Relaxed structures from a DFT study of Ti on Mo's site beside a vacancy of Te in free-standing monolayer 2H-MoTe2

They can include metastable forms and reference structures, such as a clean host or a free molecule. Learned potentials proposed many of the starting structures, and made any amorphous part.

A slab (Mo35Te71Ti, charge +2), relaxed in r2SCAN+rVV10:
107
Lattice="21.2375 0 0 -10.6187 18.3922 0 0 0 20" pbc="T T F"
Te 10.62 2.048 8.108
Te 14.154 2.05 8.109
Te 7.086 2.05 8.11
Te -1.757 5.092 8.078
Te 1.76 5.092 8.079
Te 5.299 5.105 8.142
Te 8.85 5.112 8.098
Te 12.39 5.112 8.099
Te 15.941 5.105 8.142
Te -3.543 8.18 8.095
Te 3.546 8.18 8.095
Te 7.086 8.18 8.093
Te 10.62 8.171 8.091
Te 14.154 8.18 8.092
Te -5.308 11.244 8.102
Te -1.77 11.24 8.101
Te 1.772 11.24 8.101
Te 5.31 11.244 8.102
Te 8.856 11.24 8.108
Te 12.384 11.24 8.108
Te -3.552 14.318 8.115
Te 0.001 14.309 8.114
Te 3.554 14.317 8.114
Te 10.62 14.317 8.137
Te -1.774 17.377 8.114
Te 1.776 17.377 8.114
Te 3.512 2.048 8.157
Te 17.728 2.048 8.157
Te 0.001 8.121 8.164
Te -7.108 14.322 8.154
Te 7.11 14.321 8.155
Te -8.874 17.426 8.168
Te -5.328 17.403 8.163
Te 5.33 17.402 8.162
Te 8.876 17.427 8.169
Mo 7.094 0.026 9.924
Mo 10.619 0.005 9.908
Mo 14.146 0.026 9.924
Mo 5.323 3.04 9.929
Mo 15.916 3.04 9.928
Mo 8.85 3.075 9.906
Mo 12.39 3.075 9.906
Mo 0.001 5.999 9.935
Mo -3.487 6.149 9.906
Mo 3.49 6.15 9.906
Mo 7.089 6.147 9.899
Mo 10.62 6.135 9.895
Mo 14.151 6.148 9.898
Mo -1.8 9.201 9.903
Mo 1.802 9.2 9.903
Mo 5.316 9.191 9.896
Mo 8.859 9.192 9.897
Mo 12.381 9.191 9.896
Mo 15.923 9.191 9.896
Mo 7.08 12.238 9.909
Mo 14.16 12.239 9.909
Mo -3.538 12.265 9.903
Mo 0.001 12.253 9.902
Mo 3.541 12.265 9.903
Mo 10.619 12.269 9.922
Mo -5.311 15.337 9.929
Mo -1.774 15.332 9.909
Mo 1.776 15.331 9.909
Mo 5.312 15.336 9.929
Mo 3.523 0.022 9.994
Mo 17.716 0.021 9.993
Mo 1.916 3.228 9.999
Mo 19.323 3.229 9.999
Mo 8.904 15.335 9.971
Mo 12.336 15.335 9.971
Ti 10.621 17.919 10.158
Te 0.001 1.984 11.3
Te 7.111 2.06 11.729
Te 10.62 2.052 11.702
Te 14.129 2.06 11.729
Te 5.312 5.128 11.682
Te 8.855 5.122 11.699
Te 12.386 5.122 11.698
Te 15.928 5.128 11.682
Te -3.553 8.194 11.709
Te 0.001 8.154 11.662
Te 3.555 8.194 11.709
Te 7.088 8.181 11.698
Te 10.62 8.169 11.698
Te 14.152 8.181 11.699
Te -5.3 11.23 11.701
Te -1.768 11.241 11.703
Te 1.77 11.241 11.702
Te 5.303 11.23 11.701
Te 8.847 11.217 11.708
Te 12.393 11.217 11.707
Te -7.07 14.27 11.714
Te -3.532 14.3 11.711
Te 0.001 14.301 11.699
Te 3.534 14.299 11.712
Te 7.072 14.27 11.714
Te -5.266 17.374 11.731
Te -1.756 17.371 11.712
Te 1.759 17.371 11.711
Te 5.268 17.374 11.731
Te 3.595 2.066 11.786
Te 17.644 2.065 11.786
Te -1.805 5.169 11.812
Te 1.808 5.169 11.812
Te 10.62 14.262 11.769
Te -8.735 17.292 11.922
Te 8.737 17.292 11.92

A slab (Mo35Te71Ti, charge +2, net moment 2 μB), relaxed in r2SCAN+rVV10:
107
Lattice="21.2375 0 0 -10.6187 18.3922 0 0 0 20" pbc="T T F"
Te 7.083 2.05 8.126
Te 10.621 2.049 8.116
Te 14.161 2.049 8.128
Te -1.755 5.097 8.075
Te 1.759 5.091 8.085
Te 5.299 5.107 8.148
Te 8.853 5.113 8.114
Te 12.391 5.113 8.117
Te 15.945 5.106 8.148
Te -3.544 8.178 8.111
Te 3.546 8.179 8.108
Te 7.086 8.18 8.105
Te 10.621 8.177 8.102
Te 14.156 8.179 8.105
Te -5.307 11.245 8.109
Te -1.768 11.238 8.11
Te 1.769 11.239 8.11
Te 5.309 11.243 8.108
Te 8.856 11.243 8.121
Te 12.385 11.243 8.12
Te -3.55 14.315 8.127
Te 0 14.308 8.119
Te 3.55 14.312 8.127
Te -1.771 17.377 8.124
Te 1.772 17.378 8.128
Te 3.517 2.04 8.156
Te 17.73 2.039 8.172
Te 0.002 8.127 8.164
Te -7.096 14.315 8.15
Te 7.098 14.313 8.152
Te 10.624 14.327 8.156
Te -8.855 17.412 8.155
Te -5.326 17.397 8.17
Te 5.316 17.388 8.157
Te 8.859 17.41 8.178
Mo 7.096 0.02 9.934
Mo 10.617 0.013 9.92
Mo 14.15 0.015 9.935
Mo 5.309 3.045 9.936
Mo 8.854 3.072 9.919
Mo 12.387 3.069 9.92
Mo 15.926 3.052 9.941
Mo 0 6.014 9.943
Mo -3.484 6.139 9.917
Mo 3.489 6.142 9.916
Mo 7.086 6.144 9.911
Mo 10.62 6.144 9.909
Mo 14.161 6.145 9.912
Mo -1.792 9.197 9.913
Mo 1.796 9.198 9.912
Mo 5.316 9.197 9.907
Mo 8.858 9.19 9.909
Mo 12.385 9.19 9.909
Mo 15.921 9.199 9.908
Mo 7.073 12.241 9.918
Mo 14.166 12.243 9.919
Mo -3.537 12.258 9.912
Mo 0 12.258 9.911
Mo 3.539 12.255 9.912
Mo 10.621 12.268 9.93
Mo -5.315 15.332 9.938
Mo -1.769 15.329 9.919
Mo 1.77 15.326 9.919
Mo 5.312 15.335 9.937
Mo 3.533 0.031 9.996
Mo 17.684 -0.001 9.994
Mo 1.929 3.225 9.999
Mo 19.321 3.255 10.006
Mo 8.867 15.322 9.972
Mo 12.378 15.332 9.973
Ti 10.651 17.933 10.136
Te 0.001 1.99 11.294
Te 7.103 2.059 11.733
Te 10.62 2.053 11.721
Te 14.138 2.057 11.736
Te 5.308 5.128 11.696
Te 8.856 5.122 11.71
Te 12.387 5.122 11.708
Te 15.934 5.128 11.702
Te -3.552 8.192 11.714
Te 0.003 8.157 11.677
Te 3.554 8.191 11.715
Te 7.086 8.182 11.71
Te 10.621 8.176 11.713
Te 14.155 8.182 11.712
Te -5.3 11.234 11.715
Te -1.766 11.239 11.712
Te 1.768 11.239 11.712
Te 5.302 11.231 11.715
Te 8.847 11.224 11.715
Te 12.393 11.224 11.715
Te -7.063 14.268 11.732
Te -3.532 14.297 11.718
Te 0 14.3 11.713
Te 3.533 14.294 11.717
Te 7.064 14.267 11.729
Te -5.271 17.371 11.738
Te -1.756 17.37 11.723
Te 1.757 17.369 11.72
Te 5.263 17.361 11.75
Te 17.654 2.046 11.789
Te 3.588 2.059 11.8
Te -1.803 5.174 11.831
Te 1.806 5.162 11.816
Te 10.623 14.279 11.758
Te -8.736 17.289 11.925
Te 8.742 17.291 11.898

A slab (Mo35Te71Ti, charge +2, net moment 4 μB), relaxed in r2SCAN+rVV10:
107
Lattice="21.2375 0 0 -10.6187 18.3922 0 0 0 20" pbc="T T F"
Te -1.795 5.163 8.12
Te 1.798 5.162 8.121
Te 3.567 2.058 8.181
Te 17.675 2.059 8.182
Te -7.046 14.27 8.222
Te 7.049 14.27 8.223
Te -8.785 17.311 8.169
Te 8.789 17.311 8.169
Te -5.273 17.369 8.238
Te 5.277 17.369 8.238
Te 0.003 2.076 8.326
Te 7.092 2.058 8.261
Te 10.621 2.057 8.266
Te 14.149 2.058 8.261
Te 5.309 5.125 8.264
Te 8.854 5.119 8.277
Te 12.387 5.119 8.276
Te 15.932 5.125 8.265
Te -3.552 8.185 8.257
Te 0.001 8.173 8.275
Te 3.555 8.185 8.258
Te 7.087 8.177 8.263
Te 10.621 8.179 8.281
Te 14.153 8.177 8.264
Te -5.306 11.234 8.276
Te -1.766 11.246 8.255
Te 1.77 11.246 8.255
Te 5.309 11.234 8.275
Te 8.848 11.234 8.273
Te 12.392 11.235 8.271
Te -3.532 14.306 8.272
Te 0.002 14.307 8.267
Te 3.536 14.306 8.273
Te 10.62 14.303 8.265
Te -1.755 17.379 8.261
Te 1.76 17.379 8.261
Mo -1.831 3.224 9.933
Mo 1.837 3.221 9.933
Ti 10.621 18.261 9.909
Mo 3.57 0.031 10.003
Mo 17.673 0.03 10.003
Mo 5.284 3.066 10.04
Mo 15.958 3.066 10.04
Mo 0.001 6.024 9.997
Mo -3.484 6.118 10.042
Mo 3.488 6.117 10.042
Mo -8.781 15.283 10.033
Mo 8.785 15.284 10.034
Mo 7.085 0.007 10.052
Mo 10.621 0.018 10.066
Mo 14.157 0.008 10.052
Mo 8.852 3.071 10.069
Mo 12.39 3.072 10.069
Mo 7.074 6.143 10.067
Mo 10.621 6.14 10.076
Mo 14.166 6.143 10.067
Mo -1.788 9.201 10.051
Mo 1.791 9.202 10.051
Mo 5.323 9.184 10.068
Mo 8.841 9.196 10.075
Mo 12.4 9.198 10.075
Mo 15.919 9.184 10.067
Mo -7.079 12.275 10.065
Mo -3.529 12.256 10.065
Mo 0.002 12.256 10.062
Mo 3.532 12.255 10.065
Mo 7.08 12.275 10.066
Mo 10.622 12.264 10.063
Mo -5.333 15.335 10.05
Mo -1.763 15.339 10.063
Mo 1.767 15.339 10.063
Mo 5.336 15.336 10.05
Te 3.457 2.057 11.8
Te 7.059 2.054 11.848
Te 14.182 2.054 11.848
Te 17.786 2.058 11.799
Te 5.283 5.109 11.837
Te 15.958 5.109 11.836
Te 0.001 8.122 11.794
Te -3.544 14.315 11.848
Te 3.547 14.315 11.847
Te 10.62 14.337 11.824
Te -8.847 17.4 11.791
Te -5.316 17.393 11.835
Te 5.32 17.393 11.836
Te 8.852 17.4 11.792
Te 10.621 2.053 11.871
Te -1.728 5.075 11.864
Te 1.732 5.074 11.863
Te 8.845 5.114 11.868
Te 12.396 5.114 11.869
Te -3.532 8.162 11.852
Te 3.535 8.162 11.851
Te 7.078 8.173 11.88
Te 10.621 8.181 11.873
Te 14.162 8.174 11.879
Te -5.305 11.238 11.858
Te -1.763 11.233 11.864
Te 1.767 11.233 11.865
Te 5.308 11.237 11.859
Te 8.85 11.247 11.866
Te 12.391 11.247 11.867
Te -7.064 14.303 11.879
Te 0.002 14.306 11.859
Te 7.068 14.303 11.878
Te -1.769 17.383 11.86
Te 1.773 17.383 11.86

A slab (Mo35Te71Ti, charge +2, net moment 6 μB), relaxed in r2SCAN+rVV10:
107
Lattice="21.2375 0 0 -10.6187 18.3922 0 0 0 20" pbc="T T F"
Te 3.651 1.999 8.102
Te 17.596 2.003 8.107
Te -1.782 5.214 8.127
Te 1.783 5.213 8.137
Te 7.12 2.046 8.248
Te 14.124 2.045 8.248
Te 5.324 5.114 8.249
Te -3.557 8.206 8.247
Te 0 8.222 8.248
Te -7.043 14.266 8.216
Te 7.045 14.264 8.221
Te -8.781 17.302 8.186
Te -5.256 17.347 8.232
Te 5.263 17.347 8.237
Te 8.784 17.302 8.184
Te 10.622 2.048 8.263
Te 8.861 5.116 8.265
Te 12.381 5.115 8.264
Te 15.92 5.116 8.255
Te 3.56 8.204 8.251
Te 7.088 8.177 8.263
Te 10.621 8.18 8.28
Te 14.152 8.179 8.263
Te -5.313 11.24 8.277
Te 5.314 11.237 8.273
Te 8.848 11.233 8.277
Te 12.393 11.235 8.271
Te -1.77 11.254 8.266
Te 1.773 11.253 8.266
Te -3.531 14.302 8.278
Te 0.001 14.305 8.272
Te 3.534 14.299 8.28
Te 10.619 14.3 8.285
Te -1.751 17.37 8.262
Te 1.756 17.369 8.263
Te 0.001 2.08 8.43
Mo 2.032 3.166 9.871
Mo 19.217 3.182 9.874
Ti 10.618 18.24 9.931
Mo 3.6 0.009 10.002
Mo 7.09 0.004 10.049
Mo 17.648 0.018 10.003
Mo 5.297 3.034 10.019
Mo 15.945 3.032 10.02
Mo -3.509 6.14 10.021
Mo -0.003 6.136 10.002
Mo 3.523 6.134 10.021
Mo -8.757 15.266 10.043
Mo 8.763 15.272 10.044
Mo 10.621 0.012 10.067
Mo 14.151 0.005 10.05
Mo 8.861 3.072 10.063
Mo 12.384 3.072 10.063
Mo 7.082 6.131 10.057
Mo 10.622 6.133 10.071
Mo 14.154 6.133 10.057
Mo -1.781 9.2 10.053
Mo 1.779 9.201 10.054
Mo 5.323 9.194 10.067
Mo 8.841 9.193 10.075
Mo 12.399 9.201 10.074
Mo 15.92 9.191 10.067
Mo 10.626 12.25 10.07
Mo -7.085 12.281 10.071
Mo -3.539 12.257 10.072
Mo 0.002 12.262 10.071
Mo 3.543 12.251 10.072
Mo 7.078 12.276 10.071
Mo -5.335 15.329 10.056
Mo -1.762 15.336 10.069
Mo 1.764 15.334 10.07
Mo 5.336 15.325 10.057
Te 3.505 2.029 11.83
Te 17.741 2.033 11.828
Te 7.072 2.053 11.842
Te 14.172 2.052 11.843
Te -1.744 5.067 11.809
Te 1.745 5.065 11.799
Te 5.289 5.09 11.816
Te 15.954 5.093 11.811
Te -3.538 8.16 11.85
Te 0 8.165 11.828
Te 3.542 8.158 11.846
Te 10.619 14.329 11.822
Te -8.83 17.388 11.796
Te -5.301 17.381 11.843
Te 5.307 17.38 11.84
Te 8.833 17.389 11.8
Te 10.622 2.051 11.869
Te 8.848 5.112 11.865
Te 12.394 5.112 11.867
Te 7.078 8.163 11.872
Te 10.621 8.176 11.869
Te 14.162 8.165 11.872
Te -5.312 11.235 11.865
Te -1.77 11.234 11.867
Te 1.772 11.233 11.868
Te 5.313 11.232 11.869
Te 8.849 11.239 11.869
Te 12.392 11.241 11.875
Te -7.058 14.295 11.898
Te -3.544 14.312 11.855
Te 0.001 14.306 11.87
Te 3.545 14.309 11.855
Te 7.06 14.293 11.895
Te -1.767 17.381 11.863
Te 1.772 17.38 11.863

A slab (Mo35Te71Ti, net moment 2 μB), relaxed in r2SCAN+rVV10:
107
Lattice="21.2375 0 0 -10.6187 18.3922 0 0 0 20" pbc="T T F"
Te 3.585 2.008 8.113
Te 17.648 2.02 8.128
Te 1.768 5.138 8.105
Te -1.775 5.155 8.085
Te -8.767 17.366 8.068
Te 8.793 17.379 8.142
Te 7.117 2.038 8.176
Te 10.614 2.044 8.228
Te 14.123 2.043 8.184
Te 8.844 5.116 8.192
Te 12.383 5.116 8.197
Te -3.549 8.207 8.179
Te 3.544 8.21 8.168
Te 7.076 8.177 8.194
Te 10.612 8.179 8.226
Te 14.152 8.182 8.195
Te -5.302 11.242 8.227
Te -1.764 11.244 8.19
Te 1.766 11.249 8.189
Te 5.302 11.239 8.225
Te 8.846 11.246 8.199
Te 12.388 11.243 8.198
Te -7.057 14.286 8.183
Te -3.529 14.303 8.195
Te 0.001 14.302 8.225
Te 3.534 14.305 8.199
Te 7.058 14.289 8.183
Te -1.752 17.361 8.186
Te 1.76 17.365 8.193
Te 5.277 17.37 8.23
Te 5.269 5.095 8.303
Te 15.949 5.113 8.277
Te 0.004 8.143 8.292
Te 10.625 14.332 8.258
Te -5.287 17.38 8.266
Mo 7.159 0.028 10.001
Mo 14.112 0.018 10.001
Mo 17.667 0.039 10.001
Mo 3.506 0.06 10.001
Mo 5.33 2.93 10.001
Mo 15.898 2.981 10.001
Mo 8.831 3.086 10.001
Mo 12.397 3.08 10.001
Mo 2.202 3.312 10.005
Mo 19.041 3.36 10.004
Mo -0.013 5.974 10.002
Mo 10.612 6.113 10.002
Mo -3.443 6.204 10.002
Mo 3.414 6.227 10.001
Mo 7.113 6.157 10.001
Mo 14.126 6.158 10.002
Mo -1.826 9.227 10.002
Mo 1.835 9.233 10.002
Mo 5.302 9.173 10.002
Mo 8.825 9.213 10.002
Mo 12.401 9.21 10.002
Mo 15.925 9.178 10.002
Mo 0 12.237 10.002
Mo 10.62 12.246 10.002
Mo -3.507 12.273 10.002
Mo 3.513 12.274 10.002
Mo 7.081 12.27 10.002
Mo 14.148 12.267 10.002
Mo -5.305 15.278 10.001
Mo -1.782 15.338 10.002
Mo 1.784 15.337 10.002
Mo 5.307 15.304 10.001
Mo 8.773 15.326 10
Mo -8.762 15.351 10
Ti 10.715 17.732 10
Mo 0.001 18.362 10.002
Te -0.007 1.995 10.054
Te 5.269 5.095 11.7
Te 15.948 5.113 11.726
Te 0.005 8.143 11.712
Te 10.625 14.333 11.743
Te -5.287 17.38 11.736
Te 7.117 2.038 11.826
Te 10.614 2.044 11.775
Te 14.122 2.043 11.819
Te 8.844 5.116 11.811
Te 12.383 5.116 11.806
Te -3.55 8.206 11.825
Te 3.545 8.209 11.835
Te 7.076 8.177 11.809
Te 10.612 8.179 11.778
Te 14.151 8.181 11.809
Te -5.302 11.243 11.777
Te -1.764 11.244 11.815
Te 1.766 11.249 11.815
Te 5.302 11.239 11.779
Te 8.846 11.246 11.804
Te 12.387 11.243 11.806
Te -7.058 14.288 11.82
Te -3.53 14.303 11.809
Te 0.001 14.302 11.779
Te 3.535 14.305 11.805
Te 7.059 14.29 11.819
Te -1.753 17.361 11.818
Te 1.76 17.366 11.811
Te 5.278 17.37 11.772
Te 3.589 2.007 11.891
Te 17.642 2.019 11.875
Te 1.77 5.143 11.899
Te -1.777 5.158 11.92
Te -8.766 17.365 11.932
Te 8.79 17.376 11.857

A slab (Mo35Te71Ti, net moment 2 μB), relaxed in r2SCAN+rVV10:
107
Lattice="21.2375 0 0 -10.6187 18.3922 0 0 0 20" pbc="T T F"
Te -1.788 5.155 8.146
Te -8.791 17.313 8.109
Te 3.56 2.071 8.212
Te 17.683 2.054 8.218
Te 1.797 5.128 8.187
Te 8.793 17.323 8.153
Te 5.274 17.363 8.25
Te 0.005 2.024 8.309
Te 7.092 2.055 8.273
Te 10.618 2.051 8.301
Te 14.148 2.053 8.274
Te 5.31 5.12 8.297
Te 8.852 5.118 8.3
Te 12.39 5.116 8.301
Te 15.933 5.119 8.289
Te -3.548 8.186 8.278
Te 0.003 8.173 8.29
Te 3.549 8.184 8.273
Te 7.084 8.179 8.296
Te 10.62 8.174 8.304
Te 14.156 8.179 8.294
Te -5.305 11.238 8.294
Te -1.771 11.246 8.28
Te 1.769 11.245 8.282
Te 5.303 11.233 8.29
Te 8.848 11.234 8.292
Te 12.392 11.232 8.292
Te -7.072 14.288 8.274
Te -3.538 14.306 8.283
Te -0.003 14.306 8.291
Te 3.533 14.301 8.282
Te 7.069 14.283 8.27
Te 10.625 14.292 8.258
Te -5.296 17.379 8.272
Te -1.766 17.374 8.283
Te 1.76 17.373 8.284
Mo -1.784 3.2 9.943
Ti 10.675 18.196 9.888
Mo 3.505 0.038 10.005
Mo 1.793 3.136 9.96
Mo -0.005 6.045 10.016
Mo -8.855 15.344 10.037
Mo 8.858 15.323 10.035
Mo 7.067 18.384 10.009
Mo 7.088 0.017 10.07
Mo 10.616 0 10.086
Mo 14.157 0.008 10.068
Mo 5.302 3.05 10.061
Mo 8.84 3.074 10.09
Mo 12.398 3.068 10.089
Mo 15.941 3.056 10.055
Mo -3.486 6.125 10.058
Mo 3.498 6.139 10.066
Mo 7.081 6.142 10.091
Mo 10.621 6.132 10.099
Mo 14.167 6.141 10.088
Mo -5.308 9.191 10.088
Mo -1.783 9.2 10.07
Mo 1.79 9.197 10.071
Mo 5.305 9.189 10.088
Mo 8.849 9.199 10.095
Mo 12.391 9.197 10.095
Mo -7.076 12.258 10.084
Mo -3.533 12.266 10.084
Mo -0.002 12.255 10.081
Mo 3.535 12.262 10.082
Mo 7.071 12.255 10.081
Mo 10.622 12.268 10.076
Mo -5.315 15.331 10.065
Mo -1.776 15.333 10.081
Mo 1.771 15.33 10.08
Mo 5.309 15.336 10.062
Te 17.8 2.045 11.79
Te 3.457 2.055 11.811
Te 1.73 5.055 11.847
Te 15.964 5.101 11.849
Te 0.003 8.122 11.817
Te 10.624 14.337 11.845
Te -8.882 17.435 11.841
Te -5.351 17.407 11.825
Te 5.326 17.387 11.846
Te 8.878 17.423 11.796
Te 7.06 2.047 11.876
Te 10.619 2.046 11.879
Te 14.186 2.046 11.87
Te -1.723 5.066 11.87
Te 5.284 5.103 11.85
Te 8.844 5.112 11.89
Te 12.401 5.11 11.886
Te -3.528 8.159 11.868
Te 3.53 8.164 11.878
Te 7.075 8.179 11.89
Te 10.62 8.178 11.891
Te 14.165 8.176 11.89
Te -5.305 11.243 11.879
Te -1.768 11.233 11.877
Te 1.767 11.234 11.875
Te 5.304 11.24 11.879
Te 8.851 11.253 11.879
Te 12.387 11.25 11.882
Te -7.099 14.329 11.854
Te -3.552 14.318 11.872
Te -0.003 14.306 11.871
Te 3.549 14.313 11.869
Te 7.094 14.323 11.851
Te -1.781 17.376 11.877
Te 1.777 17.376 11.873

A slab (Mo35Te71Ti, net moment 4 μB), relaxed in r2SCAN+rVV10:
107
Lattice="21.2375 0 0 -10.6187 18.3922 0 0 0 20" pbc="T T F"
Te 3.61 2.017 8.142
Te 17.629 2.017 8.143
Te -1.786 5.197 8.124
Te 1.788 5.198 8.124
Te -8.793 17.323 8.165
Te 8.795 17.323 8.165
Te -5.273 17.353 8.247
Te 5.274 17.352 8.247
Te 7.105 2.044 8.257
Te 10.62 2.044 8.271
Te 14.134 2.044 8.256
Te 5.31 5.119 8.263
Te 8.855 5.115 8.276
Te 12.384 5.114 8.276
Te 15.929 5.119 8.263
Te -3.552 8.2 8.256
Te 0.001 8.195 8.269
Te 3.553 8.2 8.257
Te 7.085 8.182 8.278
Te 10.619 8.177 8.283
Te 14.154 8.182 8.277
Te -5.306 11.24 8.277
Te 5.307 11.24 8.277
Te 8.848 11.236 8.285
Te 12.39 11.237 8.286
Te -1.769 11.252 8.269
Te 1.771 11.251 8.269
Te -7.07 14.282 8.266
Te -3.532 14.299 8.274
Te 0.001 14.304 8.275
Te 3.533 14.298 8.274
Te 7.071 14.282 8.267
Te 10.619 14.299 8.264
Te -1.757 17.365 8.267
Te 1.759 17.365 8.268
Te 0.001 2.069 8.416
Mo 1.963 3.208 9.899
Mo 19.277 3.208 9.899
Ti 10.62 18.206 9.927
Mo 3.572 0.016 10.01
Mo 17.667 0.015 10.01
Mo 5.295 3.041 10.026
Mo 15.944 3.04 10.026
Mo -3.5 6.139 10.029
Mo 0.001 6.089 10.007
Mo 3.502 6.139 10.029
Mo -8.843 15.321 10.044
Mo 8.844 15.321 10.044
Mo 7.09 0 10.053
Mo 10.619 0.002 10.068
Mo 14.149 0.001 10.053
Mo 8.854 3.067 10.067
Mo 12.385 3.067 10.067
Mo 7.078 6.133 10.063
Mo 10.619 6.135 10.076
Mo 14.161 6.134 10.063
Mo -5.31 9.198 10.072
Mo -1.783 9.207 10.056
Mo 1.784 9.206 10.056
Mo 5.311 9.198 10.072
Mo 8.851 9.194 10.08
Mo 12.388 9.194 10.08
Mo -7.069 12.254 10.075
Mo -3.536 12.26 10.073
Mo 0.001 12.261 10.071
Mo 3.537 12.26 10.073
Mo 7.07 12.254 10.075
Mo 10.619 12.269 10.073
Mo -5.308 15.326 10.058
Mo -1.766 15.327 10.07
Mo 1.768 15.327 10.07
Mo 5.308 15.326 10.059
Te 3.487 2.037 11.814
Te 7.062 2.048 11.843
Te 14.177 2.048 11.843
Te 17.752 2.036 11.814
Te -1.739 5.065 11.833
Te 1.741 5.064 11.833
Te 5.277 5.096 11.817
Te 15.962 5.096 11.817
Te 0.001 8.144 11.812
Te 10.619 14.332 11.847
Te -8.849 17.419 11.822
Te -5.312 17.381 11.836
Te 5.314 17.381 11.836
Te 8.851 17.418 11.822
Te 10.62 2.045 11.865
Te 8.842 5.109 11.865
Te 12.396 5.109 11.864
Te -3.531 8.16 11.852
Te 3.533 8.16 11.852
Te 7.075 8.169 11.869
Te 10.619 8.174 11.876
Te 14.164 8.169 11.869
Te -5.303 11.237 11.872
Te -1.767 11.234 11.866
Te 1.768 11.234 11.866
Te 5.304 11.237 11.873
Te 8.849 11.244 11.87
Te 12.389 11.245 11.869
Te -7.085 14.314 11.854
Te -3.542 14.309 11.862
Te 0.001 14.305 11.866
Te 3.543 14.309 11.862
Te 7.086 14.313 11.854
Te -1.771 17.375 11.861
Te 1.773 17.375 11.861

A slab (Mo35Te71Ti, net moment 6 μB), relaxed in r2SCAN+rVV10:
107
Lattice="21.2375 0 0 -10.6187 18.3922 0 0 0 20" pbc="T T F"
Te -1.783 5.228 8.11
Te 1.787 5.261 8.087
Te 3.549 1.995 8.23
Te 17.634 2.016 8.164
Te -7.029 14.25 8.241
Te 7.048 14.268 8.242
Te -8.757 17.277 8.197
Te -5.23 17.316 8.217
Te 8.798 17.311 8.224
Te 7.075 2.036 8.276
Te 10.608 2.046 8.286
Te 14.132 2.043 8.271
Te 5.29 5.113 8.28
Te 8.836 5.102 8.297
Te 12.376 5.107 8.288
Te 15.927 5.12 8.272
Te -3.552 8.207 8.259
Te 0.002 8.224 8.275
Te 3.558 8.221 8.265
Te 7.079 8.171 8.286
Te 10.611 8.168 8.306
Te 14.149 8.171 8.281
Te -5.303 11.23 8.296
Te 5.314 11.245 8.3
Te 8.844 11.23 8.299
Te 12.39 11.226 8.293
Te -1.759 11.259 8.268
Te 1.777 11.266 8.271
Te -3.512 14.289 8.283
Te 0.011 14.31 8.285
Te 3.538 14.308 8.292
Te 10.624 14.297 8.309
Te -1.748 17.369 8.282
Te 1.762 17.372 8.277
Te 5.273 17.351 8.256
Te 0.003 2.098 8.384
Mo 1.861 3.342 9.906
Mo 19.302 3.253 9.886
Ti -10.549 18.268 9.939
Mo 17.649 0.004 10.029
Mo 5.282 3.048 10.047
Mo 15.942 3.046 10.034
Mo -3.494 6.148 10.031
Mo 0.005 6.113 10.003
Mo 3.486 6.164 10.039
Mo -6.97 18.28 10.022
Mo 10.628 0.006 10.083
Mo 8.836 3.051 10.084
Mo 12.38 3.063 10.081
Mo 7.06 6.134 10.08
Mo 10.611 6.12 10.091
Mo 14.155 6.132 10.073
Mo -1.788 9.225 10.06
Mo 1.79 9.232 10.063
Mo 5.321 9.197 10.085
Mo 8.833 9.191 10.095
Mo 12.396 9.19 10.091
Mo 15.921 9.18 10.079
Mo 10.621 12.24 10.087
Mo -7.076 12.26 10.085
Mo -3.518 12.253 10.08
Mo 0.008 12.264 10.079
Mo 3.534 12.267 10.086
Mo 7.082 12.28 10.091
Mo -8.743 15.254 10.063
Mo -5.298 15.305 10.066
Mo -1.755 15.328 10.08
Mo 1.771 15.34 10.082
Mo 5.332 15.324 10.074
Mo 8.761 15.274 10.061
Mo -3.536 18.371 10.067
Mo 3.533 18.388 10.068
Te 3.399 2.006 11.755
Te 17.777 2.053 11.802
Te -1.729 5.085 11.836
Te 5.25 5.096 11.833
Te 15.967 5.101 11.821
Te 0 8.164 11.811
Te 10.625 14.327 11.831
Te -8.809 17.364 11.832
Te 8.865 17.407 11.804
Te 7.033 2.036 11.859
Te 10.611 2.045 11.882
Te 14.18 2.05 11.854
Te 1.732 5.128 11.876
Te 8.826 5.098 11.876
Te 12.393 5.103 11.878
Te -3.528 8.161 11.857
Te 3.532 8.179 11.863
Te 7.068 8.161 11.891
Te 10.614 8.166 11.881
Te 14.163 8.159 11.884
Te -5.298 11.225 11.869
Te -1.757 11.238 11.88
Te 1.77 11.245 11.883
Te 5.308 11.242 11.878
Te 8.846 11.238 11.887
Te 12.394 11.233 11.886
Te -7.036 14.279 11.903
Te -3.523 14.297 11.869
Te 0.009 14.308 11.876
Te 3.546 14.317 11.871
Te 7.061 14.302 11.913
Te -5.271 17.341 11.884
Te -1.763 17.375 11.872
Te 1.775 17.38 11.88
Te 5.31 17.379 11.859
